Relaxed surfaces of Tb5Zn4In (P4/mmm)

Miller indices refer to the conventional cell with roughly a = 3.6 Å, c = 18.3 Å. A slab's termination, or an adsorbate's site, needn't be the most stable one. Unless it was free, the lattice is the bulk crystal's, which may come from another functional.

A (110) slab (5 In, 25 Tb and 20 Zn atoms, net moment 2 μB), relaxed in r2SCAN:
50
Lattice="5.0511 0 0 0 18.3045 0 0 0 25.4822" pbc="T T F"
Tb 0 3.568 7.711
Tb 0 7.133 7.691
In 2.526 9.152 7.702
Tb 0 11.172 7.691
Tb 0 14.736 7.711
Tb 0 0 7.799
Zn 2.526 1.736 7.84
Zn 2.526 5.379 7.802
Zn 2.526 12.925 7.802
Zn 2.526 16.568 7.84
Zn 0 1.831 10.173
Tb 2.526 3.563 10.21
Zn 0 5.284 10.164
In 0 9.152 10.194
Zn 0 13.02 10.164
Tb 2.526 14.742 10.21
Zn 0 16.474 10.173
Tb 2.526 0 10.297
Tb 2.526 7.084 10.265
Tb 2.526 11.22 10.265
Tb 0 0 12.741
Zn 2.526 1.853 12.741
Tb 0 3.567 12.741
Zn 2.526 5.276 12.741
Tb 0 7.083 12.741
In 2.526 9.152 12.741
Tb 0 11.222 12.741
Zn 2.526 13.028 12.741
Tb 0 14.737 12.741
Zn 2.526 16.451 12.741
Tb 2.526 0 15.185
Tb 2.526 7.084 15.217
Tb 2.526 11.22 15.217
Zn 0 1.831 15.31
Tb 2.526 3.563 15.272
Zn 0 5.284 15.318
In 0 9.152 15.289
Zn 0 13.02 15.318
Tb 2.526 14.742 15.272
Zn 0 16.474 15.31
Zn 2.526 1.736 17.642
Zn 2.526 16.568 17.642
Tb 0 0 17.683
Zn 2.526 5.379 17.68
Zn 2.526 12.925 17.68
Tb 0 3.568 17.771
Tb 0 7.133 17.791
In 2.526 9.152 17.78
Tb 0 11.172 17.791
Tb 0 14.736 17.771

A (105) slab (5 In, 25 Tb and 20 Zn atoms, net moment 0.9 μB), relaxed in r2SCAN:
50
Lattice="3.5717 0 0 0 25.5729 0 0 0 25.9602" pbc="T T F"
Tb 0 5.088 7.637
In 1.786 7.751 7.782
Tb 0 0.055 7.883
Zn 1.786 2.589 7.895
Tb 0 20.601 7.947
Tb 0 10.517 8.032
Tb 0 15.57 7.998
Zn 1.786 23.123 8.009
Zn 1.786 13.045 8.101
Zn 1.786 18.089 8.064
Zn 1.786 0.047 10.313
Tb 0 2.591 10.295
In 1.786 5.358 10.325
Zn 1.786 15.592 10.396
Zn 1.786 20.613 10.377
Tb 0 23.131 10.419
Zn 1.786 10.621 10.523
Tb 0 13.092 10.509
Tb 0 18.101 10.479
Tb 0 8.091 10.584
Tb 0 0.091 12.875
Tb 0 20.645 12.914
Zn 1.786 23.159 12.886
In 1.786 2.81 12.98
Tb 0 10.547 13.046
Zn 1.786 13.04 12.985
Tb 0 15.596 12.98
Zn 1.786 18.152 12.975
Tb 0 5.529 13.085
Zn 1.786 8.033 13.074
Zn 1.786 20.571 15.438
Tb 0 23.101 15.376
Tb 0 8.062 15.542
Tb 0 13.091 15.481
Tb 0 18.1 15.451
In 1.786 0.262 15.635
Zn 1.786 5.572 15.648
Zn 1.786 10.579 15.583
Zn 1.786 15.6 15.564
Tb 0 3.028 15.665
Zn 1.786 13.103 17.896
Zn 1.786 18.147 17.859
Tb 0 20.675 17.928
Zn 1.786 8.07 17.951
Tb 0 10.591 18.013
Tb 0 15.622 17.962
Zn 1.786 3.03 18.065
Tb 0 5.564 18.078
In 1.786 23.442 18.178
Tb 0 0.532 18.324

A (001) slab (1 In, 5 Tb and 4 Zn atoms, net moment 1 μB), relaxed in r2SCAN with the first 4 atoms held:
10
Lattice="3.5717 0 0 0 3.5717 0 0 0 31.6005" pbc="T T F"
Tb 0 0 13.304
Zn 1.786 1.786 15.053
Tb 0 0 16.842
Zn 1.786 1.786 18.632
In 1.786 1.786 7.797
Tb 0 0 9.76
Zn 1.786 1.786 11.533
Tb 0 0 20.379
Zn 1.786 1.786 22.194
Tb 0 0 23.811

A (111) slab (5 In, 25 Tb and 20 Zn atoms, net moment 0.3 μB), relaxed in r2SCAN with the first 18 atoms held:
50
Lattice="5.0511 0 0 2.5255 18.4779 0 0 0 27.6044" pbc="T T F"
Zn 5.051 0.737 11.687
Tb 2.526 2.469 11.926
Zn 5.051 4.203 12.166
Tb 2.526 5.966 12.409
In 5.051 8.031 12.694
Tb 2.526 10.095 12.979
Zn 5.051 11.859 13.222
Tb 2.526 13.593 13.461
Zn 5.051 15.324 13.7
Tb 2.526 17.097 13.945
Zn 2.526 0.392 14.189
Tb 5.051 2.124 14.428
Zn 2.526 3.858 14.667
Tb 5.051 5.621 14.911
In 2.526 7.686 15.196
Tb 5.051 9.75 15.48
Zn 2.526 11.513 15.724
Tb 5.051 13.247 15.963
In 5.051 8.806 7.799
Tb 2.526 10.733 8.029
Zn 5.051 12.434 8.372
Tb 2.526 14.254 8.488
Zn 5.051 16.021 8.831
Tb 2.526 17.761 9.015
Zn 2.526 1.014 9.31
Tb 5.051 2.787 9.473
Zn 2.526 4.535 9.781
Tb 5.051 6.331 9.848
In 2.526 8.308 10.032
Tb 5.051 10.398 10.546
Zn 2.526 12.2 10.69
Tb 5.051 13.917 10.968
Zn 2.526 15.654 11.15
Tb 5.051 17.427 11.491
Zn 2.526 14.969 16.254
Tb 5.051 16.771 16.418
Zn 5.051 0.075 16.756
Tb 2.526 1.821 16.895
Zn 5.051 3.544 17.182
Tb 2.526 5.341 17.409
In 5.051 7.433 17.798
Tb 2.526 9.345 17.996
Zn 5.051 11.133 18.133
Tb 2.526 12.887 18.415
Zn 5.051 14.688 18.587
Tb 2.526 16.444 18.887
Zn 5.051 18.217 19.053
Tb 5.051 1.499 19.401
Zn 2.526 3.277 19.556
Tb 5.051 4.975 19.755

A (111) slab (10 In, 50 Tb and 40 Zn atoms, net moment 2.7 μB), relaxed in r2SCAN:
100
Lattice="10.1022 0 0 2.5255 18.4779 0 0 0 27.8892" pbc="T T F"
In 10.099 8.883 7.827
Tb 2.531 10.733 8.095
Tb 7.569 10.746 8.082
Zn 10.103 12.354 8.352
Zn 5.049 12.508 8.396
Tb 2.503 14.233 8.504
Tb 7.595 14.234 8.502
Zn 5.048 15.942 8.866
Zn 10.101 16.042 8.855
Tb 2.534 17.749 9.017
Tb 7.566 17.748 9.013
Zn 2.528 1.028 9.301
Zn 7.571 1.002 9.338
Tb 5.064 2.833 9.436
Tb 10.086 2.814 9.447
Zn 2.538 4.612 9.782
Zn 7.561 4.596 9.756
Tb 10.103 6.365 9.808
Tb 5.049 6.434 9.881
In 7.622 8.324 10.015
In 2.476 8.317 10.051
Tb 5.056 10.334 10.472
Tb 10.098 10.44 10.625
Zn 2.563 12.197 10.703
Zn 7.54 12.198 10.707
Tb 5.051 13.902 11.043
Tb 10.102 13.898 10.976
Zn 2.527 15.639 11.155
Zn 7.575 15.637 11.152
Tb 5.051 17.436 11.496
Tb 10.1 17.424 11.511
Zn 5.06 0.765 11.615
Zn 10.089 0.756 11.622
Tb 2.523 2.509 11.884
Tb 7.577 2.526 11.944
Zn 5.042 4.243 12.095
Zn 10.109 4.245 12.1
Tb 2.524 6.053 12.434
Tb 7.578 6.053 12.38
In 5.052 8.041 12.749
In 10.103 8.012 12.705
Tb 2.536 10.13 12.986
Tb 7.567 10.128 12.985
Zn 5.054 11.826 13.249
Zn 10.098 11.876 13.293
Tb 2.514 13.581 13.499
Tb 7.588 13.578 13.497
Zn 5.051 15.289 13.722
Zn 10.102 15.269 13.714
Tb 2.526 17.097 13.945
Tb 7.577 17.097 13.945
Zn 2.526 0.448 14.175
Zn 7.577 0.428 14.168
Tb 5.04 2.139 14.392
Tb 10.113 2.135 14.39
Zn 2.53 3.84 14.596
Zn 7.573 3.89 14.641
Tb 5.061 5.589 14.905
Tb 10.091 5.586 14.903
In 7.576 7.676 15.14
In 2.525 7.705 15.184
Tb 5.05 9.663 15.509
Tb 10.104 9.663 15.456
Zn 2.518 11.472 15.789
Zn 7.586 11.473 15.794
Tb 5.051 13.191 15.945
Tb 10.105 13.207 16.005
Zn 2.538 14.96 16.268
Zn 7.567 14.952 16.274
Tb 5.053 16.771 16.378
Tb 10.102 16.758 16.393
Zn 5.053 0.079 16.737
Zn 10.1 0.077 16.735
Tb 7.577 1.815 16.847
Tb 2.525 1.819 16.914
Zn 5.087 3.519 17.183
Zn 10.065 3.52 17.186
Tb 2.529 5.276 17.264
Tb 7.572 5.382 17.417
In 10.151 7.4 17.839
In 5.006 7.392 17.874
Tb 7.578 9.282 18.008
Tb 2.525 9.352 18.081
Zn 5.066 11.12 18.133
Zn 10.089 11.104 18.108
Tb 2.541 12.902 18.442
Tb 7.564 12.883 18.453
Zn 5.057 14.714 18.551
Zn 10.1 14.689 18.588
Tb 2.517 16.445 18.873
Tb 7.587 16.446 18.876
Zn 5.052 18.152 19.034
Zn 10.105 18.252 19.023
Tb 5.033 1.483 19.387
Tb 10.124 1.484 19.385
Zn 7.579 3.208 19.493
Zn 2.525 3.363 19.537
Tb 5.058 4.971 19.807
Tb 10.097 4.984 19.795
In 2.529 6.833 20.062
